Relaxed structures: P63/mmc V2AlC(0001) on Pmmn Cu3Al(001)

6 cells of V2AlC(0001) on 2 of Cu3Al(001), with [1-100] along [010]; the film is strained by +2.2% and −3.3% in the plane and +0.4% along its normal. The learned potential PET-MAD placed the film on the substrate, for up to three pairs of terminations. DFT then relaxed up to 6 Å on each side of the interface, with the rest of the substrate held and the rest of the film rigid, and the same atoms of each slab alone.

The interface (24 Al, 12 C, 36 Cu and 24 V atoms), relaxed in r2SCAN+rVV10:
96
Lattice="0 5.0961 0 -8.3503 0 0 0 0 38.4" pbc="T T F"
Cu -6.264 1.264 6.869
Cu -2.089 1.264 6.869
Cu -6.265 3.83 6.868
Cu -2.089 3.83 6.868
Al -4.176 2.549 7.391
Al -0.001 2.549 7.391
Cu -4.175 5.094 7.47
Cu 0 5.094 7.47
Al -6.261 0 9.012
Al -2.086 0 9.012
Cu -6.263 2.547 9.026
Cu -2.087 2.547 9.026
Cu -4.175 1.281 9.717
Cu 0 1.281 9.717
Cu -4.176 3.815 9.718
Cu -0.001 3.815 9.718
Cu -6.263 1.276 11.197
Cu -2.087 1.276 11.197
Cu -6.263 3.819 11.196
Cu -2.088 3.819 11.196
Cu -4.175 0 11.926
Cu 0 0 11.926
Al -4.175 2.548 11.939
Al 0 2.548 11.939
Al -6.263 0 13.392
Al -2.088 0 13.392
Cu -6.263 2.548 13.405
Cu -2.088 2.548 13.405
Cu -4.173 1.272 14.143
Cu -0.003 1.272 14.143
Cu -4.173 3.823 14.145
Cu -0.004 3.823 14.145
Cu -6.264 1.281 15.618
Cu -2.089 1.283 15.634
Cu -6.264 3.823 15.618
Cu -2.089 3.823 15.64
Cu -4.136 0.004 16.321
Cu -0.044 0.004 16.32
Al -8.314 2.551 16.351
Al -4.216 2.551 16.35
Al -6.266 0.004 17.759
Cu -2.09 2.55 17.816
Al -2.093 0.024 18.082
Cu -6.268 2.571 18.137
Cu -8.324 1.272 18.513
Cu -4.211 1.274 18.513
Cu -4.174 3.829 18.511
Cu -0.011 3.831 18.511
V -2.098 2.549 20.395
V -6.273 5.094 20.406
V -3.471 0.011 20.571
V -0.724 0.011 20.57
V -7.658 2.563 20.564
V -4.888 2.563 20.563
C -6.273 1.678 21.62
C -3.481 1.708 21.626
C -0.715 1.708 21.626
C -2.098 4.224 21.636
C -7.659 4.253 21.629
C -4.887 4.253 21.628
V -7.655 0.828 22.76
V -4.891 0.828 22.76
V -2.098 0.853 22.776
V -6.273 3.395 22.772
V -3.48 3.375 22.766
V -0.716 3.375 22.766
Al -7.665 2.49 24.929
Al -4.881 2.49 24.929
Al -2.098 2.49 24.929
Al -6.273 5.038 24.929
Al -3.49 5.038 24.929
Al -0.706 5.038 24.929
V -7.664 0.819 27.084
V -4.881 0.819 27.084
V -2.098 0.819 27.084
V -6.273 3.367 27.084
V -3.489 3.367 27.084
V -0.706 3.367 27.084
C -6.274 1.674 28.223
C -3.49 1.674 28.223
C -0.707 1.674 28.223
C -7.665 4.222 28.223
C -4.882 4.222 28.223
C -2.098 4.222 28.223
V -7.664 2.527 29.352
V -4.881 2.527 29.352
V -2.098 2.527 29.352
V -6.273 5.075 29.352
V -3.489 5.075 29.352
V -0.706 5.075 29.352
Al -7.664 0.846 31.559
Al -4.881 0.846 31.559
Al -2.098 0.846 31.559
Al -6.273 3.394 31.559
Al -3.489 3.394 31.559
Al -0.706 3.394 31.559

The strained slab of P63/mmc V2AlC(0001) alone (12 Al, 12 C and 24 V atoms), relaxed in r2SCAN+rVV10:
48
Lattice="0 5.0961 0 -8.3503 0 0 0 0 25.6" pbc="T T F"
V -6.277 0.026 7.286
V -3.494 0.026 7.286
V -0.71 0.026 7.286
V -7.669 2.574 7.286
V -4.885 2.574 7.286
V -2.102 2.574 7.286
C -6.277 1.715 8.344
C -3.493 1.715 8.344
C -0.71 1.715 8.344
C -7.669 4.263 8.344
C -4.885 4.263 8.344
C -2.102 4.263 8.344
V -7.668 0.86 9.506
V -4.885 0.86 9.506
V -2.102 0.86 9.506
V -6.277 3.408 9.506
V -3.493 3.408 9.506
V -0.71 3.408 9.506
Al -7.668 2.514 11.676
Al -4.885 2.514 11.676
Al -2.101 2.514 11.676
Al -6.277 5.062 11.676
Al -3.493 5.062 11.676
Al -0.71 5.062 11.676
V -7.668 0.843 13.831
V -4.884 0.843 13.831
V -2.101 0.843 13.831
V -6.276 3.391 13.831
V -3.493 3.391 13.831
V -0.709 3.391 13.831
C -6.277 1.699 14.97
C -3.493 1.699 14.97
C -0.71 1.699 14.97
C -7.669 4.247 14.97
C -4.885 4.247 14.97
C -2.102 4.247 14.97
V -6.276 0.004 16.099
V -3.493 0.004 16.099
V -0.709 0.004 16.099
V -7.668 2.552 16.099
V -4.884 2.552 16.099
V -2.101 2.552 16.099
Al -7.668 0.871 18.306
Al -4.884 0.871 18.306
Al -2.101 0.871 18.306
Al -6.276 3.419 18.306
Al -3.493 3.419 18.306
Al -0.709 3.419 18.306

The interface (24 Al, 12 C, 36 Cu and 24 V atoms), relaxed in r2SCAN+rVV10:
96
Lattice="0 5.0961 0 -8.3503 0 0 0 0 38.4" pbc="T T F"
Al -6.263 5.094 6.842
Al -2.088 5.094 6.842
Cu -6.261 2.546 6.888
Cu -2.086 2.546 6.888
Cu -4.175 1.275 7.488
Cu 0 1.275 7.488
Cu -8.349 3.814 7.488
Cu -4.174 3.814 7.488
Cu -6.264 1.273 9.034
Cu -2.089 1.273 9.034
Cu -6.262 3.821 9.034
Cu -2.087 3.821 9.034
Al -4.176 2.548 9.743
Al -0.001 2.548 9.743
Cu -4.176 5.095 9.72
Cu 0 5.095 9.72
Al -6.263 0 11.228
Al -2.088 0 11.228
Cu -6.263 2.546 11.225
Cu -2.087 2.546 11.225
Cu -4.175 1.27 11.959
Cu 0 1.27 11.959
Cu -4.175 3.826 11.959
Cu 0 3.826 11.959
Cu -6.263 1.278 13.409
Cu -2.088 1.278 13.409
Cu -6.263 3.818 13.409
Cu -2.088 3.818 13.409
Cu -4.173 0 14.139
Cu -0.002 0 14.14
Al -8.349 2.549 14.166
Al -4.176 2.549 14.166
Al -6.263 5.081 15.639
Al -2.087 0.016 15.651
Cu -6.262 2.543 15.698
Cu -2.087 2.553 15.69
Cu -4.144 1.261 16.35
Cu -0.03 1.262 16.35
Cu -8.317 3.838 16.354
Cu -4.208 3.838 16.353
Cu -6.263 1.211 17.824
Cu -2.089 3.863 17.819
Cu -2.084 1.312 18.158
Cu -6.259 3.829 18.153
Cu -4.145 0.002 18.541
Cu -0.026 0 18.542
Al -8.319 2.548 18.464
Al -4.204 2.544 18.464
V -6.251 1.303 20.413
V -2.075 3.841 20.428
V -3.452 1.301 20.601
V -0.701 1.301 20.602
V -7.618 3.852 20.596
V -4.886 3.853 20.597
C -7.633 0.45 21.652
C -2.076 0.411 21.659
C -4.869 0.45 21.653
C -6.252 2.96 21.662
C -3.464 2.994 21.656
C -0.688 2.994 21.658
V -7.633 2.113 22.793
V -4.869 2.113 22.793
V -2.077 2.134 22.807
V -6.252 4.683 22.802
V -3.458 4.662 22.791
V -0.694 4.663 22.791
Al -6.251 1.229 24.957
Al -3.468 1.229 24.957
Al -0.685 1.229 24.957
Al -7.643 3.777 24.957
Al -4.86 3.777 24.957
Al -2.076 3.777 24.957
V -7.643 2.105 27.112
V -4.859 2.105 27.112
V -2.076 2.105 27.112
V -6.251 4.654 27.112
V -3.468 4.654 27.112
V -0.684 4.654 27.112
C -7.643 0.413 28.251
C -4.86 0.413 28.251
C -2.077 0.413 28.251
C -6.252 2.961 28.251
C -3.468 2.961 28.251
C -0.685 2.961 28.251
V -6.251 1.266 29.38
V -3.467 1.266 29.38
V -0.684 1.266 29.38
V -7.643 3.814 29.38
V -4.859 3.814 29.38
V -2.076 3.814 29.38
Al -7.643 2.133 31.587
Al -4.859 2.133 31.587
Al -2.076 2.133 31.587
Al -6.251 4.681 31.587
Al -3.467 4.681 31.587
Al -0.684 4.681 31.587

The interface (24 Al, 12 C, 36 Cu and 24 V atoms), relaxed in r2SCAN+rVV10:
96
Lattice="0 5.0961 0 -8.3503 0 0 0 0 38.4" pbc="T T F"
Cu -6.264 1.264 6.936
Cu -2.089 1.264 6.936
Cu -6.265 3.83 6.935
Cu -2.089 3.83 6.935
Al -4.176 2.549 7.458
Al -0.001 2.549 7.458
Cu -4.175 5.094 7.537
Cu 0 5.094 7.537
Al -6.261 0 9.079
Al -2.086 0 9.079
Cu -6.263 2.547 9.093
Cu -2.087 2.547 9.093
Cu -4.175 1.281 9.784
Cu 0 1.281 9.784
Cu -4.176 3.815 9.785
Cu -0.001 3.815 9.785
Cu -6.263 1.276 11.264
Cu -2.087 1.276 11.264
Cu -6.263 3.819 11.263
Cu -2.088 3.819 11.263
Cu -4.175 0 11.993
Cu 0 0 11.993
Al -4.175 2.548 12.006
Al 0 2.548 12.006
Al -6.263 0 13.459
Al -2.088 0 13.459
Cu -6.263 2.548 13.472
Cu -2.088 2.548 13.472
Cu -4.176 1.269 14.214
Cu 0 1.269 14.213
Cu -4.173 3.823 14.214
Cu -0.002 3.823 14.214
Cu -6.264 1.279 15.692
Cu -2.088 1.271 15.683
Cu -6.263 3.793 15.677
Cu -2.089 3.822 15.698
Al -8.332 2.543 16.423
Al -4.196 2.542 16.424
Cu -4.162 5.09 16.401
Cu -0.016 5.09 16.402
Al -6.265 5.059 17.798
Cu -2.089 2.534 17.879
Al -2.089 0.025 17.963
Cu -6.264 2.555 18.153
Cu -8.307 1.249 18.632
Cu -4.223 1.246 18.635
Cu -4.109 3.817 18.636
Cu -0.07 3.816 18.637
Al -2.079 2.594 20.404
Al -6.252 0.06 20.512
Al -7.62 2.615 20.625
Al -4.889 2.615 20.628
Al -3.464 0.068 20.659
Al -0.695 0.068 20.66
V -7.638 0.97 22.728
V -4.871 0.97 22.729
V -2.079 0.981 22.695
V -6.255 3.522 22.701
V -3.464 3.512 22.72
V -0.694 3.512 22.72
C -3.474 1.828 23.84
C -0.685 1.827 23.84
C -7.651 4.376 23.839
C -4.858 4.375 23.84
C -2.079 4.386 23.84
C -6.254 1.838 23.851
V -6.255 0.138 24.972
V -3.468 0.145 24.969
V -0.69 0.145 24.969
V -7.647 2.695 24.971
V -4.862 2.695 24.972
V -2.079 2.689 24.969
Al -7.647 1.033 27.128
Al -4.863 1.033 27.128
Al -2.08 1.033 27.128
Al -6.255 3.582 27.128
Al -3.471 3.582 27.128
Al -0.688 3.582 27.128
V -6.253 0.156 29.289
V -3.469 0.156 29.289
V -0.686 0.156 29.289
V -7.644 2.704 29.289
V -4.861 2.704 29.289
V -2.078 2.704 29.289
C -6.254 1.85 30.434
C -3.471 1.85 30.434
C -0.687 1.85 30.434
C -7.646 4.398 30.434
C -4.862 4.398 30.434
C -2.079 4.398 30.434
V -7.648 0.991 31.507
V -4.865 0.991 31.507
V -2.082 0.991 31.507
V -6.257 3.539 31.507
V -3.473 3.539 31.507
V -0.69 3.539 31.507

The strained slab of P63/mmc V2AlC(0001) alone (12 Al, 12 C and 24 V atoms), relaxed in r2SCAN+rVV10:
48
Lattice="0 5.0961 0 -8.3503 0 0 0 0 25.6" pbc="T T F"
Al -6.256 0.051 7.349
Al -3.472 0.051 7.349
Al -0.689 0.051 7.349
Al -7.648 2.599 7.349
Al -4.864 2.599 7.349
Al -2.081 2.599 7.349
V -7.648 0.919 9.512
V -4.864 0.919 9.512
V -2.081 0.919 9.512
V -6.256 3.467 9.512
V -3.473 3.467 9.512
V -0.689 3.467 9.512
C -6.256 1.785 10.641
C -3.473 1.785 10.641
C -0.689 1.785 10.641
C -7.648 4.333 10.641
C -4.864 4.333 10.641
C -2.081 4.333 10.641
V -6.256 0.103 11.768
V -3.473 0.103 11.768
V -0.689 0.103 11.768
V -7.648 2.651 11.768
V -4.864 2.651 11.768
V -2.081 2.651 11.768
Al -7.648 0.987 13.924
Al -4.865 0.987 13.924
Al -2.082 0.987 13.924
Al -6.257 3.535 13.924
Al -3.473 3.535 13.924
Al -0.69 3.535 13.924
V -6.254 0.109 16.086
V -3.471 0.109 16.086
V -0.688 0.109 16.086
V -7.646 2.657 16.086
V -4.863 2.657 16.086
V -2.079 2.657 16.086
C -6.256 1.803 17.231
C -3.472 1.803 17.231
C -0.689 1.803 17.231
C -7.648 4.351 17.231
C -4.864 4.351 17.231
C -2.081 4.351 17.231
V -7.65 0.944 18.304
V -4.867 0.944 18.304
V -2.083 0.944 18.304
V -6.258 3.492 18.304
V -3.475 3.492 18.304
V -0.692 3.492 18.304
